Relaxed point defects in La3Mg2Sb3O14 (R-3m)

Each is one defect in a periodic cell, named by the atoms that it adds and removes. Nearby atoms may have rearranged, and its site needn't be the most stable one. Unless it was free, the lattice is the bulk crystal's, which may come from another functional.

Sb in place of one O atom (La12Mg8O55Sb13, charge +1), loosely relaxed in r2SCAN:
88
Lattice="0 8.657 5.9152 7.4972 -4.3285 5.9152 7.4972 4.3285 -5.9152" pbc="T T T"
O 7.528 4.322 -3.974
La 7.494 2.253 -3.01
Mg 7.503 8.654 -2.946
O 5.306 3.266 -2.058
O 9.753 3.124 -1.927
O 7.518 6.79 -1.906
O 7.552 3.206 -0.652
O 9.141 5.331 -0.274
O 5.86 5.373 -0.3
Sb 5.6 3.442 -0.09
Sb 11.283 0.038 -0.031
Sb 6.048 0.839 -0.035
Sb 9.402 3.298 -0.021
Sb 13.128 3.254 0.026
Mg 3.931 6.341 -0.015
Sb 7.498 6.512 0.009
Mg 10.805 6.743 0.014
Sb 9.359 9.728 0.01
O 9.63 1.246 0.278
O 2.137 1.277 0.341
O 3.71 4.001 0.342
O 12.726 1.328 0.374
O 6.039 7.839 0.383
O 8.96 7.813 0.404
O 7.481 10.351 0.377
O 11.261 3.787 0.456
O 3.761 -0.253 1.894
O 11.166 -0.292 1.866
O 1.617 3.394 1.934
O 5.848 3.358 1.893
O 9.058 3.377 1.892
O 13.427 3.435 1.932
O 7.48 6.181 1.93
O 3.766 6.466 1.941
O 5.334 9.91 1.93
O 9.63 9.91 1.931
O 11.106 6.572 2
O 7.675 -0.106 2.254
Mg 3.775 -2.135 2.945
La 13.142 1.13 2.876
Mg 7.485 4.292 2.946
La 5.543 7.535 2.899
La 13.103 7.562 2.946
La 1.905 1.079 2.969
La 3.768 4.301 2.971
La 11.249 4.35 2.95
La 9.338 7.593 2.983
La 7.493 -2.228 3.068
La 9.422 1.118 3.061
La 5.652 1.063 3.181
O 11.31 2.21 3.946
O 3.578 8.923 3.858
O 9.691 -1.266 4.04
O 5.329 -1.237 4.028
O 3.741 2.168 3.986
O 7.485 2.496 4.028
O 5.92 5.142 3.987
O 1.627 5.241 4.01
O 9.083 5.246 3.972
O 13.388 5.259 4.001
O 11.243 8.988 3.97
O 7.201 8.827 4.279
O 4.758 7.014 5.266
O 11.237 4.78 5.546
O 9.808 7.323 5.491
O 12.729 7.364 5.547
O 7.485 -1.689 5.555
O 6.036 0.846 5.575
O 8.965 0.86 5.558
O 3.705 4.57 5.642
O 2.035 7.385 5.612
Sb 3.571 8.582 5.827
Sb 9.35 -1.071 5.927
Sb 7.499 2.154 5.941
Sb 5.597 5.361 5.894
Sb 9.36 5.359 5.885
Sb 13.098 5.427 5.919
Mg 0.219 8.525 5.902
O 7.487 6.186 6.195
O 8.973 3.461 6.285
Mg 8.263 8.211 6.283
O 6.108 3.509 6.372
O 7.491 1.806 7.847
O 5.353 5.618 7.807
O 9.586 5.624 7.782
La 9.342 3.204 8.793
Mg 11.209 6.515 8.828
O 7.489 4.245 9.864

Sb in place of one O atom (La12Mg8O55Sb13, charge +3), loosely relaxed in r2SCAN:
88
Lattice="0 8.657 5.9152 7.4972 -4.3285 5.9152 7.4972 4.3285 -5.9152" pbc="T T T"
O 7.407 4.349 -3.977
La 7.486 2.239 -3.06
O 5.318 3.088 -1.98
O 9.616 3.14 -1.964
O 7.486 6.812 -1.942
O 7.477 2.574 -0.426
O 6.115 5.101 -0.408
O 9.053 5.246 -0.355
Sb 11.296 0.081 -0.081
Sb 6.936 0.288 -0.091
Sb 3.721 0.084 -0.049
Sb 5.555 3.244 -0.04
Sb 9.372 3.265 -0.039
Sb 7.491 6.487 -0.03
Mg 10.731 6.642 -0.034
Sb 13.101 3.269 0.061
O 2.288 1.399 0.342
O 3.724 3.954 0.318
O 6.039 7.817 0.324
O 8.99 7.812 0.325
O 7.479 10.461 0.293
O 9.771 1.321 0.352
O 12.801 1.283 0.357
O 11.226 3.814 0.425
Mg 9.226 -1.018 1.473
O 11.074 -0.341 1.839
O 3.833 -0.202 1.884
O 5.831 3.273 1.897
O 9.002 3.445 1.865
O 1.571 3.459 1.873
O 7.471 6.193 1.891
O 11.113 6.547 1.917
O 5.331 9.912 1.863
O 9.601 9.92 1.905
O 13.375 3.41 1.962
O 3.637 6.53 1.952
O 7.622 -0.097 2.245
La 1.817 1.134 2.848
La 5.535 7.538 2.79
Mg 3.697 -2.121 2.918
La 3.689 4.342 2.918
Mg 7.439 4.364 2.921
La 11.245 4.386 2.892
La 13.073 1.122 3.021
La 9.317 7.597 2.96
Mg 3.795 10.8 2.973
La 9.302 1.353 3.108
La 7.244 -2.259 3.199
La 5.551 1.11 3.182
O 9.621 -1.2 3.937
O 9.072 5.235 3.941
O 7.342 8.719 3.864
O 3.726 8.995 3.927
O 11.241 9.008 3.933
O 3.657 2.197 3.951
O 11.224 2.255 3.982
O 1.58 5.286 3.993
O 5.861 5.269 3.956
O 13.342 5.283 3.96
O 5.239 -1.23 4.065
O 7.434 2.566 4.051
O 7.47 -1.589 5.541
O 3.741 4.776 5.545
O 9.82 7.323 5.517
O 2.325 7.374 5.55
O 5.261 7.408 5.484
O 6.013 0.865 5.584
O 9.004 0.953 5.568
O 11.219 4.709 5.562
O 12.74 7.38 5.553
Sb 9.343 5.34 5.839
Sb 9.358 -1.016 5.862
Mg 10.889 2.388 5.925
Sb 1.879 5.449 5.899
Sb 5.624 5.428 5.883
Sb 13.097 5.403 5.872
Mg 14.603 8.341 5.929
Sb 7.46 2.181 5.963
O 9.019 3.444 6.282
O 6.091 3.556 6.342
O 7.509 6.071 6.261
O 5.289 5.646 7.79
O 9.589 5.722 7.766
O 7.475 1.859 7.862
La 5.546 3.22 8.764
Mg 7.487 0.014 8.868
La 9.3 3.268 8.944
O 7.383 4.246 9.911

Sb in place of one O atom (La12Mg8O55Sb13, charge +5), loosely relaxed in r2SCAN:
88
Lattice="0 8.657 5.9152 7.4972 -4.3285 5.9152 7.4972 4.3285 -5.9152" pbc="T T T"
O 7.438 4.325 -3.954
La 9.297 5.467 -2.975
O 9.598 3.06 -1.934
O 7.522 6.834 -1.908
O 5.306 3.066 -1.847
O 5.956 5.371 -0.376
O 7.38 2.62 -0.337
O 8.976 5.15 -0.346
Sb 6.235 0.728 -0.065
Mg 14.643 0.111 -0.022
Sb 9.366 3.181 -0.014
Sb 13.117 3.263 0.026
Sb 5.55 3.566 -0.004
Sb 7.546 6.532 0.002
Mg 10.829 6.516 0.024
Sb 5.641 9.731 0.004
Sb 9.373 9.681 0.005
O 9.722 1.162 0.296
O 12.845 1.291 0.343
O 9.129 7.718 0.344
O 2.209 1.354 0.383
O 11.223 3.762 0.398
O 3.686 3.916 0.389
O 6.138 7.853 0.428
O 7.516 10.229 0.434
O 7.278 0.133 1.503
O 11.236 -0.293 1.903
O 3.8 -0.197 1.871
O 5.823 3.303 1.879
O 9.047 3.328 1.888
O 1.558 3.432 1.902
O 13.389 3.397 1.939
O 7.524 6.177 1.92
O 5.323 9.913 1.933
O 9.661 9.878 1.925
O 3.72 6.533 1.97
O 11.153 6.519 1.97
La 5.57 7.532 2.82
La 7.509 10.883 2.825
La 11.252 4.328 2.929
La 9.406 7.557 2.944
La 7.451 -2.189 2.999
Mg 11.204 -2.14 2.953
La 9.367 1.132 2.999
La 13.089 1.157 2.963
Mg 7.522 4.329 2.975
Mg 14.972 4.343 2.967
La 3.667 4.359 2.979
Mg 11.26 10.807 2.973
La 5.516 1.146 3.252
O 11.155 2.162 3.927
O 5.324 -1.193 4.013
O 9.595 -1.206 3.977
O 3.66 2.192 4.004
O 7.449 2.481 4.011
O 1.582 5.221 4.011
O 9.126 5.203 3.996
O 5.914 5.319 3.979
O 13.352 5.278 3.995
O 11.304 8.974 3.99
O 3.741 9.018 4.062
O 7.422 8.709 4.455
O 7.468 -1.694 5.528
O 8.96 0.885 5.532
O 3.782 4.891 5.532
O 10.064 7.179 5.46
O 2.05 7.323 5.549
O 5.985 0.878 5.624
O 11.293 4.6 5.609
O 12.911 7.4 5.604
O 5.187 7.475 5.58
Sb 9.315 -1.042 5.901
Sb 7.484 2.168 5.939
Mg 10.951 2.39 5.904
Sb 9.444 5.289 5.908
Sb 5.68 5.459 5.899
Sb 3.431 8.56 5.904
Sb 11.393 8.657 5.902
Mg 8.514 8.078 6.065
O 7.609 6.167 6.213
O 9.06 3.383 6.263
O 6.146 3.581 6.325
O 9.62 5.568 7.823
O 5.389 5.663 7.801
O 7.499 1.854 7.851
La 5.612 3.24 8.809
La 9.285 3.228 8.878
O 7.44 4.401 9.831

Sb in place of one O atom (La12Mg8O55Sb13, charge +7), loosely relaxed in r2SCAN:
88
Lattice="0 8.657 5.9152 7.4972 -4.3285 5.9152 7.4972 4.3285 -5.9152" pbc="T T T"
O 7.506 4.382 -3.953
La 7.596 2.215 -2.991
Mg 11.253 2.178 -2.926
O 5.359 3.024 -1.981
O 9.644 3.066 -1.931
O 7.4 6.834 -1.842
O 7.52 2.582 -0.377
O 5.915 5.16 -0.366
O 9.039 5.18 -0.415
Mg 3.733 5.756 -0.184
Sb 11.203 0.067 -0.012
Mg 7.795 0.412 -0.006
Mg 14.686 0.393 0.031
Sb 5.639 3.147 -0.049
Sb 1.852 3.175 -0.001
Sb 9.412 3.263 -0.02
Sb 7.54 6.293 -0.015
Sb 9.402 9.632 0.044
O 2.295 1.211 0.169
O 5.255 1.183 0.165
O 9.716 1.324 0.347
O 12.733 1.321 0.332
O 3.756 3.792 0.313
O 11.272 3.928 0.319
O 7.588 10.569 0.269
O 8.465 7.953 0.541
O 3.967 6.681 1.586
O 5.506 9.24 1.563
O 11.24 -0.275 1.889
O 7.53 0.035 1.924
O 1.639 3.309 1.917
O 5.885 3.305 1.873
O 9.105 3.432 1.88
O 13.397 3.408 1.904
O 7.356 6.071 1.878
O 11.268 6.463 1.916
O 9.676 9.891 1.922
O 3.763 -0.307 1.974
La 7.424 -2.106 2.926
La 1.912 1.049 2.948
La 5.655 1.058 2.924
La 9.361 1.136 2.946
La 13.127 1.107 2.922
Mg 0.027 4.217 2.906
Mg 7.477 4.225 2.914
La 11.237 4.289 2.899
La 9.437 7.609 2.86
La 3.774 4.22 2.986
Mg 11.139 -1.859 3.099
La 5.936 7.375 3.325
La 1.495 7.354 3.363
O 3.705 8.738 3.458
O 11.254 2.145 3.93
O 3.818 2.173 3.921
O 13.483 5.237 3.899
O 9.039 5.283 3.897
O 5.396 -1.241 3.987
O 9.544 -1.196 3.988
O 1.607 5.097 4.049
O 7.598 8.722 3.968
O 11.237 8.984 3.991
O 7.618 2.529 4.079
O 5.879 5.101 4.06
O 6.063 0.873 5.548
O 11.351 4.905 5.543
O 2.434 7.205 5.529
O 5.117 7.216 5.544
O 9.67 7.459 5.473
O 7.489 -1.793 5.602
O 9.123 0.87 5.644
O 3.708 4.518 5.624
O 12.763 7.474 5.59
Sb 13.312 5.673 5.704
Sb 9.164 5.606 5.751
Sb 5.629 -1.064 5.907
Mg 4.197 2.019 5.885
Sb 7.587 2.127 5.953
Sb 5.532 5.283 5.964
Sb 3.761 8.564 5.997
O 6.057 3.393 6.328
O 7.393 6 6.334
O 9.182 3.676 6.481
Sb 11.1 4.22 7.386
O 9.937 5.787 7.618
O 7.56 1.794 7.844
O 5.284 5.55 7.847
La 5.522 3.325 8.801
O 7.379 4.388 9.909

Sb in place of one O atom (La12Mg8O55Sb13, charge -1), loosely relaxed in r2SCAN:
88
Lattice="0 8.657 5.9152 7.4972 -4.3285 5.9152 7.4972 4.3285 -5.9152" pbc="T T T"
O 7.501 4.218 -3.96
La 9.37 5.38 -2.974
Mg 7.493 8.661 -2.942
La 7.486 2.142 -2.835
O 5.221 3.41 -2.013
O 9.72 3.087 -1.898
O 7.501 6.799 -1.893
O 7.529 3.277 -0.586
O 9.172 5.339 -0.283
O 5.848 5.415 -0.286
Sb 5.867 0.936 -0.21
Mg 10.92 6.672 -0.059
Sb 11.272 0.043 -0.017
Sb 9.391 3.302 -0.004
Sb 5.547 3.485 -0.032
Sb 7.514 6.497 0.021
Mg 4.181 6.719 0.006
Sb 9.38 9.722 0.022
Mg 7.492 12.475 0.005
Sb 5.595 9.752 0.053
O 9.63 1.254 0.281
O 2.146 1.341 0.431
O 12.689 1.365 0.381
O 11.251 3.799 0.435
O 3.664 3.986 0.424
O 6.026 7.836 0.406
O 8.967 7.808 0.375
O 7.473 10.332 0.41
O 3.635 -0.342 1.935
O 11.18 -0.286 1.877
O 9.078 3.378 1.91
O 5.861 3.512 1.935
O 13.425 3.465 1.91
O 7.5 6.15 1.921
O 11.295 6.464 1.888
O 9.672 9.907 1.922
O 1.565 3.43 1.96
O 3.845 6.543 1.957
O 5.318 9.913 1.978
O 7.69 -0.111 2.161
La 13.158 1.111 2.867
La 3.776 4.347 2.947
La 11.269 4.329 2.924
La 9.433 7.538 2.899
Mg 3.757 -2.147 2.955
Mg 11.204 -2.14 2.974
La 5.656 1.063 3.005
Mg 7.486 4.314 2.955
La 7.518 -2.216 3.075
La 9.427 1.091 3.071
La 5.635 7.597 3.076
O 3.747 2.164 3.887
O 7.767 8.502 3.913
O 3.401 8.926 3.903
O 5.323 -1.227 3.998
O 11.326 2.235 3.963
O 7.473 2.498 3.997
O 5.938 5.19 4.017
O 9.122 5.211 3.986
O 1.614 5.257 4.024
O 13.377 5.265 4.043
O 11.298 8.97 3.986
O 9.681 -1.258 4.061
O 4.662 6.984 5.321
O 7.469 -1.622 5.526
O 8.893 0.843 5.525
O 5.968 0.886 5.525
O 9.851 7.299 5.531
O 3.713 4.532 5.635
O 11.244 4.712 5.609
O 1.973 7.382 5.633
O 12.799 7.389 5.617
Sb 5.621 -1.04 5.913
Sb 7.464 2.149 5.912
Sb 5.583 5.369 5.911
Sb 9.345 5.369 5.898
Sb 3.5 8.602 5.882
Sb 9.331 -1.053 5.958
Mg 8.164 8.275 6.065
O 7.476 6.186 6.196
O 8.917 3.478 6.295
O 6.095 3.514 6.354
O 7.462 1.792 7.824
O 5.361 5.604 7.824
O 9.585 5.612 7.792
La 5.634 3.228 8.834
La 9.365 3.201 8.783
O 7.472 4.223 9.879

Sb in place of one O atom (La12Mg8O55Sb13, charge -3), loosely relaxed in r2SCAN:
88
Lattice="0 8.657 5.9152 7.4972 -4.3285 5.9152 7.4972 4.3285 -5.9152" pbc="T T T"
O 7.366 4.215 -3.844
La 9.309 5.281 -3.06
Mg 7.492 8.569 -2.962
Mg 3.721 2.479 -2.618
O 9.682 3.07 -1.936
O 7.448 6.733 -1.939
O 5.319 3.253 -1.817
O 7.552 2.814 -0.474
O 8.996 5.224 -0.401
O 5.934 5.18 -0.237
Mg 10.777 6.267 -0.052
Sb 11.247 0.073 0.007
Sb 9.4 3.293 -0.022
Sb 13.055 3.342 0.002
Sb 7.461 6.483 0.001
Mg 7.573 12.744 0.037
Sb 1.765 3.124 0.076
Sb 5.684 3.208 0.09
O 11.215 4.092 0.31
O 9.062 7.729 0.349
O 7.659 10.585 0.339
O 1.77 1.154 0.362
O 5.68 1.229 0.383
O 6.217 7.879 0.444
O 9.861 1.459 0.464
O 12.541 1.511 0.514
O 3.721 3.381 0.511
O 3.748 -0.256 1.797
O 11.228 6.493 1.8
O 11.226 -0.303 1.95
O 9.085 3.451 1.893
O 13.363 3.481 1.921
O 7.565 6.071 1.896
O 9.654 9.881 1.948
O 1.532 3.322 1.981
O 5.932 3.372 1.997
O 3.7 6.07 1.997
O 7.517 -0.105 2.071
Mg 3.737 -2.144 2.94
La 5.623 0.997 2.934
La 9.332 1.109 2.917
La 11.225 4.408 2.947
La 5.739 7.235 2.886
La 13.019 7.553 2.919
La 13.085 1.143 3.007
Mg 7.495 4.254 2.954
La 1.72 7.258 2.97
La 9.449 7.581 2.967
O 5.152 9.592 2.953
La 3.741 4.135 3.066
La 7.36 10.697 3.058
O 8.922 5.303 3.84
O 3.678 1.963 3.947
O 13.562 5.291 3.869
O 7.521 8.516 3.918
O 5.27 -1.236 4.003
O 11.172 2.213 4.044
O 7.55 2.429 3.992
O 1.581 5.055 4.049
O 5.923 5.093 4.049
O 11.24 9.036 4.003
O 9.598 -1.123 4.079
O 11.231 6.053 4.59
O 2.413 7.224 5.398
O 5.232 7.316 5.432
O 7.382 -1.598 5.488
O 6.06 0.89 5.493
O 3.792 4.704 5.59
O 9.489 7.741 5.642
O 13.002 7.77 5.633
O 9.06 0.764 5.67
Sb 9.336 5.707 5.689
Sb 13.218 5.691 5.719
Sb 3.77 8.758 5.765
Sb 7.555 2.141 5.927
Sb 1.931 5.37 5.942
Sb 5.629 5.417 5.948
Mg 7.257 8.362 5.944
Mg 10.759 1.94 5.988
O 9.138 3.218 6.298
O 7.382 6.272 6.315
O 6.26 3.588 6.41
Sb 11.241 4.878 7.441
O 7.45 1.726 7.823
O 5.299 5.593 7.86
O 9.776 5.255 8.827
La 7.552 6.371 8.975
O 7.428 4.188 9.84

Sb in place of one O atom (La12Mg8O55Sb13, charge +2, atomic moments summing to 0.8 μB), loosely relaxed in r2SCAN:
88
Lattice="0 8.657 5.9152 7.4972 -4.3285 5.9152 7.4972 4.3285 -5.9152" pbc="T T T"
O 7.493 4.325 -4.056
Mg 3.767 2.189 -2.962
La 7.46 2.251 -3.042
O 5.36 3.209 -2.11
O 9.608 3.116 -1.953
O 7.464 6.794 -1.947
O 7.452 2.529 -0.401
O 8.967 5.191 -0.358
O 5.959 5.18 -0.326
Sb 3.724 0.069 -0.052
Sb 11.322 0.072 -0.088
Sb 6.936 0.364 -0.084
Sb 5.411 3.237 -0.053
Mg 7.46 12.483 -0.05
Sb 9.349 3.217 -0.024
Sb 13.068 3.318 0.049
Mg 4.114 6.277 0.01
Sb 7.467 6.486 -0.032
Mg 10.748 6.465 -0.002
O 9.767 1.289 0.336
O 3.625 4.203 0.307
O 5.949 7.774 0.296
O 8.996 7.785 0.299
O 7.478 10.382 0.32
O 12.686 1.38 0.409
O 2.377 1.465 0.399
O 11.183 3.896 0.395
Mg 9.138 -0.94 1.322
O 11.024 -0.356 1.814
O 3.822 -0.225 1.886
O 5.771 3.33 1.948
O 9.004 3.402 1.884
O 1.56 3.457 1.923
O 13.359 3.472 1.947
O 7.467 6.21 1.891
O 11.114 6.521 1.95
O 5.312 9.892 1.871
O 9.614 9.907 1.903
O 3.729 6.502 1.952
O 7.638 -0.068 2.315
Mg 3.712 -2.116 2.92
La 1.842 1.115 2.864
La 13.121 1.109 2.886
Mg 7.417 4.346 2.916
La 11.231 4.361 2.941
La 5.552 7.546 2.853
La 3.706 4.326 2.978
Mg 14.971 4.356 2.958
La 9.324 7.596 2.961
La 5.576 1.135 3.146
La 7.301 -2.245 3.226
La 9.344 1.318 3.201
O 9.048 5.225 3.932
O 7.351 8.74 3.869
O 3.689 9.005 3.92
O 11.274 9.011 3.927
O 9.637 -1.203 4.006
O 3.647 2.163 3.98
O 11.328 2.207 3.981
O 7.422 2.583 4.048
O 1.576 5.316 3.992
O 5.883 5.258 3.974
O 13.355 5.288 3.978
O 5.249 -1.216 4.056
O 5.164 7.334 5.43
O 9.856 7.313 5.447
O 8.825 0.904 5.538
O 3.738 4.823 5.534
O 11.209 4.803 5.508
O 7.444 -1.606 5.582
O 5.937 0.915 5.576
O 2.189 7.44 5.602
O 12.815 7.416 5.579
Sb 9.332 5.337 5.829
Sb 9.322 -0.982 5.912
Sb 1.887 5.435 5.899
Sb 5.628 5.439 5.896
Sb 13.068 5.411 5.883
Sb 7.413 2.211 5.96
O 8.905 3.502 6.337
O 6.017 3.551 6.343
O 7.507 6.103 6.256
O 9.577 5.793 7.742
O 5.318 5.655 7.808
O 7.446 1.858 7.858
La 5.56 3.229 8.784
La 9.339 3.257 8.816
O 7.454 4.224 9.862

Sb in place of one O atom (La12Mg8O55Sb13, charge +4, atomic moments summing to 0.7 μB), loosely relaxed in r2SCAN:
88
Lattice="0 8.657 5.9152 7.4972 -4.3285 5.9152 7.4972 4.3285 -5.9152" pbc="T T T"
O 7.411 4.327 -3.97
Mg 11.194 2.188 -2.989
O 9.616 3.139 -1.965
O 5.318 3.062 -1.927
O 7.497 6.826 -1.945
O 7.466 2.615 -0.397
O 6.074 5.198 -0.417
O 9.042 5.244 -0.362
Sb 11.307 0.082 -0.083
Sb 6.816 0.352 -0.011
Sb 9.386 3.27 -0.039
Sb 5.588 3.375 -0.036
Sb 7.51 6.518 -0.029
Mg 10.748 6.63 -0.02
Sb 13.109 3.264 0.05
O 9.783 1.326 0.35
O 12.817 1.281 0.343
O 2.331 1.415 0.344
O 3.729 3.947 0.314
O 6.067 7.84 0.349
O 9.013 7.802 0.335
O 7.47 10.441 0.309
O 11.238 3.829 0.412
Mg 9.284 -1.045 1.48
O 11.106 -0.333 1.845
O 3.838 -0.204 1.872
O 5.832 3.261 1.879
O 9.016 3.447 1.866
O 1.568 3.461 1.855
O 7.472 6.192 1.889
O 11.109 6.548 1.93
O 5.333 9.911 1.886
O 9.595 9.918 1.905
O 7.621 -0.1 1.993
O 13.382 3.401 1.952
O 3.656 6.536 1.952
La 5.555 7.538 2.802
La 1.8 1.148 2.856
La 3.669 4.352 2.925
Mg 7.454 4.372 2.929
La 11.254 4.392 2.894
La 13.04 7.537 2.853
La 7.496 10.875 2.873
La 13.077 1.138 2.982
La 9.325 7.59 2.99
Mg 3.803 10.79 2.994
La 9.304 1.362 3.083
La 7.241 -2.272 3.171
La 5.52 1.125 3.21
O 9.592 -1.18 3.904
O 9.08 5.231 3.942
O 11.244 9.003 3.933
O 5.249 -1.222 4.049
O 3.658 2.198 3.959
O 11.211 2.242 3.959
O 7.427 2.551 4.036
O 1.573 5.276 3.99
O 5.859 5.271 3.954
O 13.34 5.28 3.968
O 7.37 8.699 4.013
O 3.742 8.995 3.972
O 7.477 -1.595 5.517
O 3.734 4.804 5.536
O 9.844 7.308 5.529
O 5.238 7.406 5.522
O 6.024 0.857 5.581
O 9.011 0.955 5.551
O 11.222 4.689 5.572
O 2.223 7.366 5.55
O 12.749 7.38 5.557
Sb 9.355 -1.01 5.846
Sb 9.346 5.331 5.839
Mg 10.898 2.393 5.915
Sb 1.858 5.424 5.901
Sb 5.626 5.411 5.884
Sb 13.091 5.405 5.884
Mg 14.61 8.329 5.924
Sb 3.63 8.65 5.873
Sb 7.462 2.178 5.954
O 9.017 3.435 6.274
O 6.071 3.534 6.326
O 7.509 6.051 6.259
O 5.293 5.632 7.792
O 9.596 5.697 7.773
O 7.479 1.858 7.854
Mg 7.481 0.017 8.864
La 9.287 3.255 8.907
O 7.388 4.261 9.897

Sb in place of one O atom (La12Mg8O55Sb13, charge +6, atomic moments summing to 0.8 μB), loosely relaxed in r2SCAN:
88
Lattice="0 8.657 5.9152 7.4972 -4.3285 5.9152 7.4972 4.3285 -5.9152" pbc="T T T"
O 7.501 4.373 -3.961
La 7.591 2.208 -2.988
Mg 7.512 8.556 -3.006
O 5.373 3.048 -1.974
O 9.661 3.072 -1.945
O 7.41 6.831 -1.853
O 7.537 2.596 -0.384
O 5.939 5.164 -0.376
O 9.056 5.182 -0.427
Mg 3.75 5.747 -0.172
Sb 11.203 0.055 -0.015
Mg 7.788 0.422 0
Mg 14.702 0.389 0.02
Sb 1.843 3.191 0.006
Sb 5.651 3.154 -0.041
Sb 9.424 3.264 -0.032
Sb 7.563 6.297 -0.023
Sb 9.386 9.67 0.029
O 5.298 1.208 0.222
O 2.278 1.254 0.231
O 9.719 1.318 0.344
O 12.732 1.316 0.328
O 3.76 3.788 0.306
O 11.277 3.924 0.319
O 7.555 10.564 0.291
O 8.465 7.967 0.529
O 4.098 6.553 1.634
Sb 3.614 8.497 1.555
O 5.485 9.292 1.63
O 3.762 -0.31 1.875
O 11.248 -0.308 1.886
O 7.549 0.027 1.922
O 1.626 3.338 1.922
O 5.895 3.331 1.875
O 9.114 3.427 1.873
O 13.392 3.406 1.9
O 7.395 6.072 1.874
O 11.271 6.454 1.911
O 9.669 9.897 1.913
Mg 3.759 -2.137 2.948
La 7.435 -2.11 2.914
La 1.942 1.043 2.894
La 5.642 1.047 2.882
La 13.134 1.105 2.919
Mg 7.485 4.217 2.912
La 11.233 4.284 2.9
La 9.445 7.611 2.853
La 9.359 1.128 2.953
La 3.772 4.224 2.983
Mg 11.144 -1.889 3.138
La 1.508 7.356 3.314
La 5.966 7.355 3.347
O 3.792 8.926 3.8
O 11.261 2.14 3.938
O 3.822 2.158 3.913
O 13.454 5.208 3.934
O 9.051 5.287 3.894
O 5.384 -1.239 3.974
O 9.543 -1.183 3.994
O 7.585 2.492 4.036
O 1.584 5.111 4.037
O 7.618 8.723 3.978
O 11.232 8.985 3.986
O 5.889 5.087 4.056
O 6.061 0.867 5.541
O 2.39 7.227 5.5
O 5.11 7.194 5.532
O 9.696 7.423 5.475
O 7.482 -1.79 5.592
O 3.69 4.546 5.609
O 11.326 4.879 5.598
O 12.76 7.47 5.565
O 9.121 0.884 5.65
Sb 13.28 5.667 5.736
Sb 9.157 5.57 5.763
Sb 5.63 -1.064 5.896
Mg 4.217 2.013 5.874
Sb 7.577 2.156 5.934
Sb 3.762 8.617 5.867
Sb 5.524 5.289 5.96
O 6.005 3.382 6.303
O 7.382 6.023 6.308
O 9.024 3.632 6.369
O 9.84 5.755 7.669
O 7.519 1.804 7.84
O 5.293 5.532 7.852
La 5.531 3.314 8.799
O 7.391 4.382 9.897

Sb in place of one O atom (La12Mg8O55Sb13, charge -2, atomic moments summing to 0.7 μB), loosely relaxed in r2SCAN:
88
Lattice="0 8.657 5.9152 7.4972 -4.3285 5.9152 7.4972 4.3285 -5.9152" pbc="T T T"
O 7.378 4.233 -3.858
La 9.312 5.288 -3.042
Mg 7.475 8.566 -2.944
Mg 3.726 2.403 -2.706
O 9.661 3.084 -1.923
O 7.423 6.752 -1.915
O 5.308 3.214 -1.826
O 7.527 2.808 -0.437
O 8.97 5.231 -0.386
O 5.915 5.222 -0.244
Sb 11.245 0.108 -0.026
Sb 9.385 3.304 -0.005
Sb 13.06 3.347 0.016
Mg 10.78 6.225 -0.049
Sb 7.448 6.514 0.019
Mg 7.569 12.773 0.038
Sb 1.762 3.125 0.067
Sb 5.656 3.248 0.09
Sb 9.404 9.69 0.051
O 11.21 4.094 0.32
O 1.887 1.172 0.368
O 5.551 1.283 0.398
O 3.698 3.674 0.423
O 9.066 7.722 0.36
O 7.593 10.556 0.364
O 9.866 1.475 0.479
O 12.526 1.522 0.533
O 6.257 7.949 0.537
O 3.748 -0.278 1.793
O 11.228 6.481 1.791
O 11.219 -0.399 1.871
O 9.091 3.461 1.918
O 13.345 3.489 1.941
O 7.563 6.065 1.911
O 1.544 3.326 1.977
O 5.902 3.393 2
O 3.718 6.06 2.031
O 9.626 9.883 1.966
O 7.505 -0.1 2.052
O 5.112 9.686 2.634
Mg 3.737 -2.115 2.938
La 5.625 1.002 2.949
La 9.336 1.101 2.911
La 12.997 7.552 2.936
La 13.073 1.137 2.992
Mg 7.496 4.245 2.975
La 11.217 4.408 2.97
La 1.684 7.238 3.014
La 5.791 7.235 2.967
La 9.469 7.588 2.963
La 3.739 4.141 3.118
La 7.368 10.717 3.058
O 8.911 5.286 3.919
O 13.533 5.278 3.931
O 7.476 8.544 3.931
O 5.285 -1.227 4.014
O 3.68 1.956 3.951
O 11.17 2.154 4.045
O 7.562 2.44 4.007
O 11.234 9.088 3.989
O 9.603 -1.198 4.067
O 1.559 5.052 4.073
O 5.934 5.091 4.074
O 11.196 6.268 4.476
O 2.365 7.22 5.449
O 7.382 -1.671 5.532
O 6.088 0.882 5.502
O 5.321 7.315 5.512
O 9.006 0.745 5.615
O 3.792 4.751 5.611
O 9.435 7.8 5.618
O 13.034 7.813 5.595
Sb 9.428 5.793 5.695
Sb 13.169 5.748 5.753
Sb 3.777 8.728 5.762
Sb 7.575 2.152 5.94
Mg 10.848 1.617 5.983
Sb 5.66 5.394 5.978
Mg 7.275 8.342 5.955
O 7.48 6.178 6.339
O 9.177 3.202 6.359
O 6.252 3.561 6.425
Sb 11.238 4.466 7.314
O 7.447 1.713 7.839
O 5.329 5.589 7.881
O 9.849 5.321 8.511
La 7.546 6.377 8.961
O 7.485 4.21 9.84
